Relaxed structures from a DFT study of Ti on Cu's site at the 1/2⟨110⟩ edge dislocation in Cu (Fm-3m)

They can include metastable forms and reference structures, such as a clean host or a free molecule. Learned potentials proposed many of the starting structures, and made any amorphous part.

The defect in the dipole's cell (Cu743Ti), relaxed in PBEsol with the first 504 atoms held:
744
Lattice="39.2928 0 0 0.0652 24.6673 2.1821 0 0 8.7284" pbc="T T T"
Cu 5.089 1.185 0.643
Cu 7.713 1.241 0.63
Cu 12.999 1.242 0.629
Cu 15.63 1.194 0.639
Cu 10.354 1.254 0.627
Cu 18.799 7.198 0.646
Cu 23.487 0.863 0.704
Cu 20.872 0.974 0.684
Cu 18.251 1.096 0.66
Cu 4.413 7.314 0.707
Cu 16.393 7.328 0.745
Cu 6.801 7.376 0.841
Cu 14.007 7.36 0.882
Cu 9.194 7.347 0.952
Cu 11.606 7.337 0.968
Cu 11.69 3.262 1.247
Cu 1.09 3.043 1.344
Cu 19.637 3.057 1.338
Cu 3.714 3.163 1.313
Cu 6.355 3.248 1.277
Cu 14.358 3.248 1.267
Cu 17.007 3.177 1.303
Cu 9.016 3.266 1.251
Cu 25.071 9.005 1.345
Cu 27.552 8.967 1.328
Cu 30.038 8.955 1.322
Cu 32.524 8.962 1.328
Cu 35.009 8.998 1.342
Cu 27.433 2.8 1.384
Cu 22.25 2.94 1.364
Cu 24.846 2.852 1.379
Cu 22.6 9.085 1.366
Cu 37.483 9.075 1.36
Cu 0.648 9.191 1.385
Cu 20.147 9.207 1.397
Cu 3.089 9.328 1.43
Cu 17.708 9.346 1.448
Cu 22.742 15.31 1.433
Cu 5.526 9.432 1.498
Cu 15.269 9.433 1.52
Cu 20.303 15.45 1.482
Cu 5.437 15.64 1.531
Cu 15.375 15.643 1.532
Cu 17.848 15.568 1.511
Cu 7.921 15.679 1.546
Cu 12.893 15.679 1.548
Cu 10.399 9.442 1.607
Cu 12.832 9.444 1.587
Cu 7.966 9.455 1.571
Cu 10.407 15.689 1.554
Cu 10.356 5.27 1.825
Cu 13.034 5.269 1.841
Cu 4.961 5.233 1.935
Cu 15.742 5.24 1.909
Cu 7.671 5.276 1.856
Cu 21.044 5.02 2.031
Cu 38.989 5.01 2.039
Cu 2.3 5.124 2.001
Cu 18.425 5.138 1.986
Cu 28.745 4.833 2.072
Cu 31.298 4.831 2.073
Cu 23.625 4.925 2.056
Cu 26.189 4.862 2.068
Cu 33.853 4.858 2.071
Cu 36.414 4.918 2.061
Cu 23.883 11.112 2.106
Cu 26.346 11.054 2.075
Cu 21.429 11.22 2.137
Cu 24.061 17.325 2.143
Cu 1.818 11.341 2.164
Cu 18.982 11.357 2.171
Cu 4.266 11.46 2.203
Cu 6.72 11.522 2.248
Cu 16.533 11.468 2.212
Cu 21.652 17.459 2.234
Cu 24.803 23.457 2.235
Cu 22.181 23.559 2.213
Cu 19.561 23.681 2.189
Cu 3.9 23.779 2.171
Cu 16.947 23.789 2.17
Cu 6.506 23.856 2.16
Cu 9.114 23.892 2.158
Cu 11.727 23.894 2.159
Cu 14.338 23.862 2.16
Cu 9.175 11.532 2.286
Cu 11.625 11.528 2.291
Cu 14.078 11.518 2.26
Cu 19.193 17.585 2.266
Cu 6.636 17.729 2.274
Cu 14.188 17.732 2.275
Cu 16.699 17.677 2.273
Cu 9.154 17.755 2.276
Cu 11.671 17.755 2.277
Cu 3.779 1.138 2.835
Cu 6.399 1.22 2.817
Cu 14.316 1.224 2.814
Cu 16.941 1.15 2.831
Cu 9.031 1.251 2.81
Cu 11.678 1.251 2.809
Cu 24.998 6.94 2.784
Cu 27.512 6.899 2.781
Cu 30.03 6.886 2.78
Cu 32.547 6.896 2.782
Cu 35.064 6.934 2.784
Cu 22.495 7.017 2.787
Cu 37.572 7.008 2.784
Cu 0.765 7.115 2.794
Cu 20.02 7.13 2.805
Cu 3.209 7.248 2.841
Cu 25.143 13.148 2.826
Cu 24.791 0.82 2.893
Cu 22.18 0.915 2.877
Cu 19.562 1.036 2.854
Cu 17.591 7.269 2.869
Cu 22.69 13.235 2.871
Cu 20.244 13.369 2.907
Cu 17.794 13.494 2.938
Cu 5.608 7.36 2.953
Cu 15.2 7.36 2.996
Cu 5.47 13.57 2.965
Cu 7.936 13.607 2.993
Cu 10.403 13.612 3.007
Cu 12.869 13.604 2.997
Cu 15.334 13.572 2.97
Cu 20.692 19.578 3.042
Cu 18.099 19.684 3.009
Cu 5.306 19.753 2.991
Cu 7.864 19.8 2.985
Cu 10.417 19.815 2.985
Cu 12.971 19.803 2.987
Cu 15.529 19.76 2.993
Cu 12.81 7.347 3.118
Cu 7.995 7.365 3.088
Cu 23.334 19.458 3.099
Cu 10.399 7.336 3.155
Cu 7.683 3.263 3.444
Cu 10.353 3.264 3.428
Cu 13.026 3.259 3.437
Cu 20.946 2.996 3.534
Cu 2.4 3.104 3.512
Cu 18.324 3.12 3.504
Cu 5.032 3.214 3.477
Cu 15.685 3.222 3.467
Cu 23.833 9.04 3.537
Cu 26.311 8.982 3.518
Cu 28.795 8.958 3.506
Cu 31.281 8.956 3.506
Cu 33.767 8.975 3.517
Cu 36.248 9.031 3.533
Cu 26.14 2.821 3.565
Cu 23.549 2.892 3.555
Cu 21.371 9.142 3.562
Cu 38.715 9.129 3.553
Cu 1.87 9.259 3.587
Cu 18.926 9.278 3.602
Cu 4.307 9.389 3.643
Cu 23.96 15.253 3.582
Cu 21.523 15.38 3.643
Cu 14.05 9.445 3.74
Cu 16.489 9.4 3.664
Cu 6.747 9.452 3.719
Cu 19.077 15.513 3.68
Cu 4.199 15.605 3.705
Cu 16.613 15.611 3.704
Cu 6.678 15.664 3.721
Cu 9.164 15.687 3.733
Cu 11.65 15.686 3.735
Cu 14.135 15.665 3.723
Cu 22.108 21.536 3.732
Cu 19.487 21.659 3.703
Cu 6.545 21.821 3.673
Cu 14.296 21.827 3.674
Cu 16.885 21.76 3.683
Cu 9.128 21.856 3.671
Cu 11.711 21.858 3.672
Cu 9.183 9.448 3.778
Cu 11.615 9.441 3.786
Cu 9.018 5.274 4.016
Cu 11.693 5.269 4.009
Cu 17.093 5.196 4.133
Cu 6.315 5.265 4.074
Cu 14.385 5.262 4.051
Cu 24.909 4.889 4.246
Cu 35.132 4.884 4.25
Cu 22.338 4.968 4.228
Cu 37.699 4.961 4.234
Cu 0.993 5.065 4.204
Cu 19.741 5.077 4.194
Cu 3.622 5.183 4.154
Cu 27.579 11.041 4.244
Cu 27.468 4.844 4.253
Cu 30.021 4.828 4.255
Cu 32.575 4.841 4.255
Cu 25.114 11.077 4.273
Cu 22.654 11.16 4.304
Cu 20.205 11.288 4.336
Cu 5.203 23.822 4.347
Cu 15.642 23.831 4.346
Cu 7.809 23.879 4.34
Cu 10.42 23.897 4.341
Cu 13.033 23.882 4.341
Cu 3.041 11.406 4.365
Cu 17.758 11.419 4.373
Cu 5.492 11.499 4.407
Cu 15.305 11.501 4.418
Cu 22.862 17.388 4.38
Cu 20.428 17.526 4.438
Cu 23.492 23.503 4.407
Cu 20.87 23.62 4.383
Cu 18.253 23.739 4.361
Cu 7.948 11.531 4.452
Cu 10.4 11.53 4.475
Cu 12.851 11.526 4.461
Cu 17.949 17.636 4.453
Cu 5.379 17.704 4.455
Cu 7.895 17.745 4.457
Cu 12.93 17.747 4.459
Cu 15.445 17.709 4.456
Cu 10.413 17.758 4.459
Cu 20.872 0.974 5.048
Cu 18.251 1.096 5.024
Cu 5.089 1.185 5.007
Cu 7.713 1.241 4.994
Cu 12.999 1.242 4.993
Cu 15.63 1.194 5.003
Cu 10.354 1.254 4.991
Cu 26.254 6.915 4.964
Cu 28.771 6.889 4.962
Cu 31.288 6.888 4.963
Cu 33.806 6.911 4.966
Cu 23.744 6.974 4.967
Cu 36.32 6.966 4.966
Cu 21.253 7.069 4.975
Cu 38.819 7.058 4.969
Cu 1.993 7.179 4.992
Cu 18.799 7.198 5.011
Cu 23.916 13.183 5.031
Cu 23.487 0.863 5.068
Cu 4.413 7.314 5.071
Cu 16.393 7.328 5.109
Cu 21.467 13.3 5.072
Cu 19.02 13.436 5.105
Cu 4.239 13.533 5.133
Cu 16.565 13.54 5.136
Cu 6.801 7.376 5.206
Cu 14.007 7.36 5.246
Cu 6.703 13.594 5.162
Cu 9.17 13.612 5.185
Cu 11.636 13.61 5.187
Cu 14.101 13.593 5.167
Cu 22.005 19.517 5.248
Cu 19.391 19.634 5.205
Cu 16.812 19.727 5.182
Cu 6.586 19.781 5.169
Cu 9.141 19.811 5.166
Cu 11.694 19.812 5.167
Cu 14.249 19.785 5.171
Cu 9.194 7.347 5.316
Cu 11.606 7.337 5.332
Cu 6.355 3.248 5.641
Cu 14.358 3.248 5.632
Cu 9.016 3.266 5.615
Cu 11.69 3.262 5.612
Cu 27.433 2.8 5.749
Cu 22.25 2.94 5.728
Cu 24.846 2.852 5.743
Cu 1.09 3.043 5.708
Cu 19.637 3.057 5.702
Cu 3.714 3.163 5.677
Cu 17.007 3.177 5.668
Cu 25.071 9.005 5.709
Cu 27.552 8.967 5.693
Cu 30.038 8.955 5.686
Cu 32.524 8.962 5.692
Cu 35.009 8.998 5.707
Cu 22.6 9.085 5.73
Cu 37.483 9.075 5.724
Cu 0.648 9.191 5.75
Cu 20.147 9.207 5.761
Cu 3.089 9.328 5.794
Cu 17.708 9.346 5.812
Cu 22.742 15.31 5.798
Cu 20.303 15.45 5.846
Cu 5.526 9.432 5.862
Cu 15.269 9.433 5.884
Cu 7.966 9.455 5.936
Cu 5.437 15.64 5.896
Cu 15.375 15.643 5.896
Cu 17.848 15.568 5.875
Cu 7.921 15.679 5.91
Cu 10.407 15.689 5.918
Cu 12.893 15.679 5.912
Cu 23.424 21.477 5.933
Cu 20.795 21.598 5.898
Cu 18.184 21.713 5.874
Cu 5.251 21.791 5.859
Cu 7.837 21.843 5.854
Cu 13.003 21.847 5.855
Cu 15.589 21.798 5.86
Cu 10.42 21.861 5.854
Cu 10.399 9.442 5.971
Cu 12.832 9.444 5.951
Cu 7.671 5.276 6.22
Cu 10.356 5.27 6.189
Cu 13.034 5.268 6.205
Cu 18.425 5.138 6.35
Cu 4.961 5.233 6.299
Cu 15.742 5.24 6.273
Cu 28.745 4.833 6.436
Cu 31.298 4.831 6.437
Cu 23.625 4.925 6.421
Cu 26.189 4.862 6.432
Cu 33.853 4.858 6.435
Cu 36.414 4.918 6.425
Cu 21.044 5.02 6.395
Cu 38.989 5.01 6.403
Cu 2.3 5.124 6.365
Cu 26.346 11.054 6.439
Cu 23.883 11.112 6.471
Cu 21.429 11.22 6.501
Cu 1.818 11.341 6.528
Cu 18.982 11.357 6.535
Cu 24.061 17.325 6.507
Cu 3.9 23.779 6.536
Cu 16.947 23.789 6.534
Cu 6.506 23.856 6.524
Cu 9.114 23.892 6.523
Cu 11.727 23.894 6.523
Cu 14.338 23.862 6.525
Cu 4.266 11.46 6.567
Cu 6.72 11.522 6.612
Cu 9.175 11.532 6.65
Cu 14.078 11.518 6.624
Cu 16.533 11.468 6.577
Cu 21.652 17.459 6.599
Cu 19.193 17.585 6.631
Cu 6.636 17.729 6.638
Cu 14.188 17.732 6.639
Cu 16.699 17.677 6.637
Cu 9.154 17.755 6.641
Cu 11.671 17.755 6.642
Cu 24.803 23.457 6.599
Cu 22.181 23.559 6.577
Cu 19.561 23.681 6.553
Cu 11.625 11.528 6.655
Cu 24.998 6.94 7.148
Cu 27.512 6.899 7.145
Cu 30.03 6.886 7.144
Cu 32.547 6.896 7.146
Cu 35.064 6.934 7.148
Cu 37.572 7.008 7.148
Cu 22.18 0.915 7.241
Cu 19.562 1.036 7.218
Cu 3.779 1.138 7.199
Cu 6.399 1.22 7.181
Cu 14.316 1.224 7.178
Cu 16.941 1.15 7.195
Cu 9.031 1.251 7.173
Cu 11.678 1.251 7.173
Cu 22.495 7.017 7.151
Cu 0.765 7.115 7.157
Cu 20.02 7.13 7.168
Cu 3.209 7.248 7.204
Cu 17.591 7.269 7.233
Cu 25.143 13.148 7.19
Cu 22.69 13.235 7.235
Cu 24.791 0.82 7.256
Cu 5.608 7.36 7.316
Cu 20.244 13.369 7.271
Cu 17.794 13.494 7.303
Cu 5.47 13.57 7.33
Cu 15.334 13.572 7.334
Cu 7.864 19.8 7.349
Cu 10.417 19.815 7.349
Cu 15.2 7.36 7.36
Cu 7.936 13.607 7.357
Cu 10.403 13.612 7.371
Cu 12.869 13.604 7.362
Cu 20.692 19.578 7.406
Cu 18.099 19.684 7.374
Cu 5.306 19.753 7.355
Cu 12.971 19.803 7.351
Cu 15.529 19.76 7.357
Cu 10.399 7.336 7.519
Cu 12.809 7.347 7.482
Cu 7.995 7.365 7.452
Cu 23.334 19.458 7.463
Cu 5.032 3.214 7.841
Cu 15.685 3.222 7.83
Cu 7.683 3.263 7.808
Cu 10.353 3.264 7.792
Cu 13.026 3.259 7.801
Cu 26.14 2.821 7.929
Cu 23.549 2.892 7.919
Cu 20.946 2.996 7.898
Cu 2.4 3.104 7.875
Cu 18.324 3.12 7.868
Cu 23.833 9.04 7.901
Cu 26.311 8.982 7.882
Cu 28.795 8.958 7.869
Cu 31.281 8.956 7.869
Cu 33.767 8.975 7.881
Cu 36.248 9.031 7.896
Cu 21.371 9.142 7.926
Cu 38.715 9.129 7.917
Cu 23.96 15.253 7.947
Cu 1.87 9.259 7.951
Cu 18.926 9.278 7.965
Cu 4.307 9.389 8.007
Cu 16.489 9.4 8.028
Cu 21.523 15.379 8.007
Cu 19.077 15.513 8.045
Cu 6.545 21.821 8.037
Cu 14.296 21.827 8.038
Cu 16.885 21.76 8.048
Cu 9.128 21.856 8.036
Cu 11.711 21.858 8.036
Cu 9.183 9.448 8.142
Cu 14.05 9.445 8.104
Cu 6.747 9.452 8.083
Cu 4.199 15.605 8.07
Cu 16.613 15.611 8.069
Cu 6.678 15.664 8.086
Cu 9.164 15.687 8.098
Cu 11.65 15.686 8.099
Cu 14.135 15.665 8.088
Cu 22.108 21.536 8.097
Cu 19.487 21.659 8.067
Cu 11.615 9.441 8.15
Cu 6.315 5.265 8.438
Cu 9.018 5.274 8.38
Cu 11.693 5.269 8.373
Cu 14.385 5.262 8.414
Cu 3.622 5.183 8.518
Cu 17.093 5.196 8.497
Cu 27.468 4.844 8.616
Cu 30.021 4.828 8.618
Cu 32.575 4.841 8.619
Cu 24.909 4.889 8.609
Cu 35.132 4.884 8.613
Cu 22.338 4.968 8.592
Cu 37.699 4.961 8.597
Cu 0.993 5.065 8.568
Cu 19.741 5.077 8.558
Cu 27.579 11.041 8.608
Cu 25.114 11.077 8.637
Cu 22.654 11.16 8.668
Cu 20.205 11.288 8.699
Cu 3.041 11.406 8.729
Cu 17.758 11.419 8.737
Cu 22.862 17.388 8.744
Cu 20.87 23.62 8.748
Cu 18.253 23.739 8.725
Cu 5.203 23.822 8.711
Cu 15.642 23.831 8.711
Cu 7.809 23.879 8.705
Cu 10.42 23.897 8.706
Cu 13.033 23.882 8.706
Cu 5.492 11.499 8.771
Cu 7.948 11.531 8.816
Cu 10.4 11.53 8.839
Cu 12.851 11.526 8.825
Cu 15.305 11.501 8.782
Cu 20.428 17.526 8.803
Cu 17.949 17.636 8.818
Cu 5.379 17.704 8.82
Cu 7.895 17.745 8.822
Cu 12.93 17.747 8.823
Cu 15.445 17.709 8.821
Cu 10.413 17.758 8.824
Cu 23.492 23.503 8.771
Cu 26.254 6.915 9.328
Cu 28.771 6.889 9.326
Cu 31.288 6.888 9.327
Cu 33.806 6.911 9.329
Cu 23.744 6.974 9.331
Cu 36.32 6.966 9.33
Cu 21.253 7.069 9.338
Cu 38.819 7.058 9.332
Cu 1.993 7.179 9.356
Cu 23.916 13.183 9.396
Cu 21.467 13.3 9.436
Cu 19.02 13.436 9.47
Cu 4.239 13.533 9.498
Cu 16.565 13.54 9.501
Cu 6.703 13.594 9.527
Cu 9.17 13.612 9.549
Cu 14.101 13.593 9.532
Cu 16.812 19.727 9.546
Cu 6.586 19.781 9.534
Cu 9.141 19.811 9.531
Cu 11.694 19.812 9.532
Cu 14.249 19.785 9.536
Cu 11.636 13.61 9.552
Cu 22.005 19.517 9.613
Cu 19.391 19.634 9.57
Cu 18.184 21.713 10.239
Cu 5.251 21.791 10.224
Cu 7.837 21.843 10.218
Cu 13.003 21.847 10.22
Cu 15.589 21.798 10.224
Cu 10.42 21.861 10.219
Cu 23.424 21.477 10.297
Cu 20.795 21.598 10.263
Cu 26.095 0.788 0.714
Cu 28.707 0.751 0.712
Cu 31.319 0.75 0.712
Cu 33.927 0.788 0.708
Cu 36.534 0.86 0.7
Cu 39.145 0.965 0.683
Cu 2.471 1.084 0.664
Cu 30.016 2.783 1.383
Cu 32.599 2.798 1.384
Cu 35.183 2.848 1.379
Cu 37.776 2.933 1.364
Cu 25.179 15.216 1.362
Cu 34.926 15.185 1.377
Cu 37.36 15.307 1.446
Cu 0.507 15.442 1.489
Cu 2.963 15.559 1.515
Cu 28.844 17.303 1.918
Cu 31.255 17.301 1.918
Cu 33.629 17.197 2.004
Cu 26.446 17.281 2.008
Cu 28.81 11.032 2.053
Cu 31.277 11.028 2.055
Cu 33.745 11.041 2.077
Cu 36.21 11.1 2.105
Cu 38.666 11.208 2.132
Cu 36.018 17.334 2.177
Cu 38.449 17.456 2.248
Cu 27.429 23.406 2.244
Cu 30.08 23.386 2.241
Cu 32.717 23.404 2.237
Cu 35.345 23.459 2.224
Cu 37.964 23.553 2.207
Cu 1.292 23.672 2.189
Cu 1.627 17.575 2.271
Cu 4.124 17.668 2.273
Cu 27.597 13.119 2.782
Cu 30.047 13.111 2.763
Cu 32.498 13.102 2.787
Cu 34.956 13.127 2.833
Cu 27.399 0.766 2.897
Cu 30.004 0.759 2.899
Cu 32.624 0.761 2.893
Cu 35.23 0.816 2.887
Cu 37.847 0.921 2.879
Cu 1.162 1.026 2.858
Cu 37.41 13.224 2.871
Cu 0.561 13.359 2.908
Cu 3.011 13.483 2.938
Cu 0.179 19.57 3.035
Cu 2.747 19.674 3.006
Cu 36.847 19.465 3.083
Cu 26.029 19.385 3.178
Cu 28.708 19.375 3.225
Cu 31.386 19.374 3.23
Ti 34.126 19.35 3.167
Cu 39.08 2.99 3.539
Cu 26.399 15.2 3.506
Cu 28.835 15.201 3.455
Cu 31.264 15.192 3.459
Cu 33.7 15.167 3.522
Cu 28.721 2.792 3.568
Cu 31.309 2.787 3.566
Cu 33.89 2.821 3.562
Cu 36.477 2.886 3.554
Cu 36.146 15.231 3.595
Cu 38.578 15.376 3.651
Cu 1.734 15.504 3.687
Cu 38.053 21.541 3.73
Cu 1.365 21.652 3.702
Cu 3.96 21.752 3.683
Cu 24.742 21.431 3.77
Cu 27.395 21.389 3.799
Cu 30.059 21.387 3.808
Cu 32.713 21.407 3.803
Cu 35.434 21.458 3.768
Cu 27.643 17.292 4.133
Cu 30.052 17.305 4.088
Cu 32.463 17.281 4.145
Cu 30.044 11.031 4.232
Cu 32.511 11.032 4.247
Cu 34.978 11.062 4.274
Cu 37.44 11.149 4.3
Cu 0.596 11.274 4.33
Cu 34.854 17.216 4.316
Cu 25.256 17.288 4.259
Cu 37.24 17.39 4.403
Cu 0.389 17.519 4.445
Cu 26.114 23.426 4.424
Cu 28.747 23.4 4.427
Cu 31.377 23.414 4.432
Cu 34.033 23.426 4.411
Cu 36.675 23.523 4.407
Cu 39.28 23.617 4.382
Cu 2.597 23.729 4.363
Cu 2.873 17.626 4.455
Cu 28.823 13.115 4.95
Cu 2.472 1.084 5.029
Cu 26.37 13.127 4.984
Cu 31.274 13.11 4.953
Cu 33.727 13.11 4.993
Cu 36.184 13.167 5.036
Cu 31.321 0.749 5.075
Cu 26.094 0.789 5.079
Cu 28.704 0.753 5.081
Cu 33.928 0.787 5.067
Cu 36.533 0.858 5.063
Cu 39.146 0.965 5.05
Cu 38.632 13.29 5.072
Cu 1.784 13.425 5.106
Cu 38.166 19.514 5.23
Cu 1.46 19.625 5.205
Cu 4.027 19.718 5.179
Cu 24.677 19.411 5.32
Cu 35.523 19.39 5.328
Cu 27.38 19.375 5.395
Cu 30.043 19.374 5.407
Cu 32.707 19.369 5.426
Cu 30.05 15.202 5.631
Cu 30.017 2.783 5.748
Cu 32.6 2.796 5.748
Cu 35.183 2.846 5.743
Cu 37.776 2.933 5.729
Cu 25.179 15.215 5.727
Cu 27.617 15.197 5.656
Cu 32.483 15.182 5.669
Cu 34.925 15.175 5.759
Cu 37.359 15.304 5.808
Cu 0.505 15.443 5.853
Cu 2.963 15.559 5.879
Cu 34.084 21.372 5.929
Cu 36.74 21.476 5.926
Cu 0.065 21.596 5.899
Cu 2.665 21.705 5.874
Cu 26.067 21.4 5.968
Cu 28.726 21.386 5.991
Cu 31.387 21.386 5.991
Cu 28.841 17.302 6.279
Cu 31.252 17.296 6.283
Cu 28.811 11.034 6.417
Cu 31.277 11.03 6.418
Cu 33.745 11.042 6.441
Cu 26.447 17.28 6.373
Cu 33.649 17.264 6.391
Cu 36.21 11.1 6.469
Cu 38.665 11.209 6.497
Cu 36.04 17.312 6.546
Cu 38.457 17.457 6.613
Cu 1.629 17.575 6.636
Cu 4.125 17.669 6.637
Cu 27.428 23.407 6.611
Cu 30.068 23.396 6.612
Cu 32.722 23.393 6.595
Cu 35.344 23.448 6.583
Cu 37.97 23.556 6.574
Cu 1.293 23.674 6.556
Cu 27.596 13.118 7.145
Cu 30.047 13.112 7.128
Cu 37.837 0.908 7.238
Cu 1.161 1.024 7.221
Cu 32.5 13.105 7.153
Cu 34.957 13.124 7.204
Cu 37.408 13.227 7.238
Cu 30.016 0.745 7.258
Cu 27.4 0.765 7.261
Cu 32.626 0.759 7.256
Cu 35.229 0.814 7.251
Cu 0.56 13.36 7.272
Cu 3.01 13.483 7.302
Cu 36.86 19.451 7.448
Cu 0.163 19.572 7.4
Cu 2.745 19.675 7.372
Cu 26.031 19.384 7.544
Cu 34.126 19.371 7.521
Cu 28.723 19.375 7.592
Cu 31.364 19.366 7.595
Cu 28.831 15.199 7.818
Cu 31.261 15.191 7.822
Cu 28.725 2.787 7.93
Cu 31.309 2.784 7.93
Cu 33.89 2.819 7.927
Cu 36.477 2.885 7.918
Cu 39.077 2.986 7.901
Cu 26.398 15.199 7.871
Cu 33.7 15.183 7.887
Cu 36.142 15.243 7.965
Cu 38.578 15.376 8.016
Cu 1.732 15.504 8.049
Cu 3.96 21.752 8.048
Cu 24.743 21.43 8.133
Cu 32.749 21.369 8.135
Cu 35.406 21.423 8.105
Cu 38.043 21.533 8.094
Cu 1.366 21.653 8.068
Cu 27.395 21.388 8.165
Cu 30.066 21.382 8.176
Cu 27.641 17.291 8.499
Cu 30.044 17.304 8.451
Cu 32.447 17.268 8.498
Cu 30.042 11.026 8.595
Cu 32.511 11.03 8.611
Cu 34.979 11.06 8.64
Cu 25.254 17.288 8.623
Cu 34.836 17.272 8.649
Cu 37.44 11.148 8.664
Cu 0.596 11.274 8.693
Cu 39.275 23.612 8.747
Cu 2.598 23.729 8.728
Cu 37.237 17.387 8.769
Cu 0.389 17.518 8.812
Cu 2.873 17.626 8.819
Cu 26.113 23.426 8.788
Cu 28.751 23.395 8.794
Cu 31.405 23.386 8.785
Cu 34.033 23.427 8.762
Cu 36.652 23.497 8.761
Cu 26.369 13.127 9.349
Cu 28.821 13.115 9.314
Cu 31.266 13.097 9.313
Cu 33.728 13.108 9.355
Cu 36.186 13.169 9.4
Cu 38.633 13.29 9.437
Cu 1.785 13.425 9.47
Cu 4.027 19.717 9.544
Cu 35.504 19.409 9.626
Cu 38.157 19.511 9.61
Cu 1.456 19.624 9.563
Cu 24.676 19.411 9.685
Cu 32.754 19.352 9.709
Cu 27.38 19.376 9.753
Cu 30.051 19.372 9.788
Cu 27.615 15.197 10.022
Cu 30.047 15.202 9.995
Cu 32.468 15.151 10.021
Cu 2.662 21.704 10.239
Cu 26.067 21.4 10.333
Cu 31.42 21.366 10.344
Cu 34.077 21.407 10.303
Cu 36.72 21.473 10.287
Cu 0.057 21.592 10.261
Cu 28.732 21.382 10.353
